Relaxed structures: LiLuC2O6

In LiLuC2O6, one Lu atom in 4 was replaced by In, Ba or Pb. All runs used one cell of 40 atoms, in which the atoms and the lattice relaxed.

In substituting for Lu in LiLuC2O6 (R-3), 1 in 4, relaxed in r2SCAN (doubtful):
{"group": "R-3", "cell": {"a": 9.564, "c": 15.542}, "sites": [["C", "6c", 0, 0, 0.2526], ["C", "18f", 0.0029, 0.5, 0.2501], ["In", "3b", 0, 0, 0.5], ["Li", "3a", 0, 0, 0], ["Li", "9e", 0, 0.5, 0], ["Lu", "9d", 0, 0.5, 0.5], ["O", "18f", 0.0034, 0.8674, 0.2517], ["O", "18f", 0.0062, 0.3677, 0.2508], ["O", "18f", 0.0293, 0.8306, 0.5811], ["O", "18f", 0.0369, 0.1999, 0.0828]]}

In substituting for Lu in LiLuC2O6 (R-3), 1 in 4, relaxed in PBEsol:
{"group": "R-3", "cell": {"a": 9.573, "c": 15.517}, "sites": [["C", "6c", 0, 0, 0.2522], ["C", "18f", 0.0027, 0.5001, 0.2498], ["In", "3b", 0, 0, 0.5], ["Li", "3a", 0, 0, 0], ["Li", "9e", 0, 0.5, 0], ["Lu", "9d", 0, 0.5, 0.5], ["O", "18f", 0.0027, 0.8668, 0.2515], ["O", "18f", 0.0058, 0.3675, 0.2503], ["O", "18f", 0.0288, 0.8301, 0.581], ["O", "18f", 0.0361, 0.1996, 0.0829]]}

In substituting for Lu in LiLuC2O6 (R-3), 1 in 4, relaxed in r2SCAN+rVV10:
{"group": "R-3", "cell": {"a": 9.52, "c": 15.375}, "sites": [["C", "6c", 0, 0, 0.2533], ["C", "18f", 0.0027, 0.4998, 0.2508], ["In", "3b", 0, 0, 0.5], ["Li", "3a", 0, 0, 0], ["Li", "9e", 0, 0.5, 0], ["Lu", "9d", 0, 0.5, 0.5], ["O", "18f", 0.0048, 0.8676, 0.2524], ["O", "18f", 0.0074, 0.3677, 0.2515], ["O", "18f", 0.0282, 0.8292, 0.5816], ["O", "18f", 0.0371, 0.1985, 0.0822]]}

Ba substituting for Lu in LiLuC2O6 (R-3), 1 in 4, spin-polarized, relaxed in r2SCAN:
{"group": "R-3", "cell": {"a": 9.652, "c": 16.346}, "sites": [["Ba", "3b", 0, 0, 0.5], ["C", "6c", 0, 0, 0.245], ["C", "18f", 0.0073, 0.494, 0.7434], ["Li", "3a", 0, 0, 0], ["Li", "9e", 0, 0.5, 0], ["Lu", "9d", 0, 0.5, 0.5], ["O", "18f", 0.0067, 0.3832, 0.2381], ["O", "18f", 0.0073, 0.8707, 0.2441], ["O", "18f", 0.0243, 0.1873, 0.0819], ["O", "18f", 0.0307, 0.8119, 0.6099]]}

Ba substituting for Lu in LiLuC2O6 (R-3), 1 in 4, spin-polarized, relaxed in PBEsol:
{"group": "R-3", "cell": {"a": 9.655, "c": 16.31}, "sites": [["Ba", "3b", 0, 0, 0.5], ["C", "6c", 0, 0, 0.2451], ["C", "18f", 0.0071, 0.4939, 0.7441], ["Li", "3a", 0, 0, 0], ["Li", "9e", 0, 0.5, 0], ["Lu", "9d", 0, 0.5, 0.5], ["O", "18f", 0.0056, 0.8695, 0.2444], ["O", "18f", 0.0062, 0.3822, 0.2382], ["O", "18f", 0.0239, 0.1874, 0.0825], ["O", "18f", 0.03, 0.8125, 0.6086]]}

Ba substituting for Lu in LiLuC2O6 (R-3), 1 in 4, spin-polarized, relaxed in r2SCAN+rVV10:
{"group": "R-3", "cell": {"a": 9.608, "c": 16.151}, "sites": [["Ba", "3b", 0, 0, 0.5], ["C", "6c", 0, 0, 0.2454], ["C", "18f", 0.0071, 0.4943, 0.7428], ["Li", "3a", 0, 0, 0], ["Li", "9e", 0, 0.5, 0], ["Lu", "9d", 0, 0.5, 0.5], ["O", "18f", 0.008, 0.3829, 0.2387], ["O", "18f", 0.0097, 0.8714, 0.2444], ["O", "18f", 0.0247, 0.1866, 0.0812], ["O", "18f", 0.03, 0.8115, 0.6105]]}

Pb substituting for Lu in LiLuC2O6 (R-3), 1 in 4, spin-polarized, relaxed in r2SCAN (doubtful):
{"group": "R-3", "cell": {"a": 9.645, "c": 15.703}, "sites": [["C", "6c", 0, 0, 0.2501], ["C", "18f", 0.0044, 0.4989, 0.7475], ["Li", "3a", 0, 0, 0], ["Li", "9e", 0, 0.5, 0], ["Lu", "9d", 0, 0.5, 0.5], ["O", "18f", 0.0035, 0.8686, 0.2494], ["O", "18f", 0.0048, 0.3732, 0.2473], ["O", "18f", 0.0274, 0.8169, 0.5907], ["O", "18f", 0.0314, 0.1921, 0.0821], ["Pb", "3b", 0, 0, 0.5]]}

Pb substituting for Lu in LiLuC2O6 (R-3), 1 in 4, spin-polarized, relaxed in PBEsol:
{"group": "R-3", "cell": {"a": 9.657, "c": 15.683}, "sites": [["C", "6c", 0, 0, 0.2498], ["C", "18f", 0.0047, 0.499, 0.7478], ["Li", "3a", 0, 0, 0], ["Li", "9e", 0, 0.5, 0], ["Lu", "9d", 0, 0.5, 0.5], ["O", "18f", 0.0025, 0.8677, 0.2493], ["O", "18f", 0.0042, 0.3727, 0.247], ["O", "18f", 0.0272, 0.8166, 0.5905], ["O", "18f", 0.0307, 0.1916, 0.0825], ["Pb", "3b", 0, 0, 0.5]]}

Pb substituting for Lu in LiLuC2O6 (R-3), 1 in 4, spin-polarized, relaxed in r2SCAN+rVV10:
{"group": "R-3", "cell": {"a": 9.599, "c": 15.522}, "sites": [["C", "6c", 0, 0, 0.251], ["C", "18f", 0.0041, 0.4991, 0.7469], ["Li", "3a", 0, 0, 0], ["Li", "9e", 0, 0.5, 0], ["Lu", "9d", 0, 0.5, 0.5], ["O", "18f", 0.005, 0.8687, 0.2502], ["O", "18f", 0.0063, 0.3731, 0.2481], ["O", "18f", 0.0264, 0.816, 0.5909], ["O", "18f", 0.0319, 0.1911, 0.0817], ["Pb", "3b", 0, 0, 0.5]]}
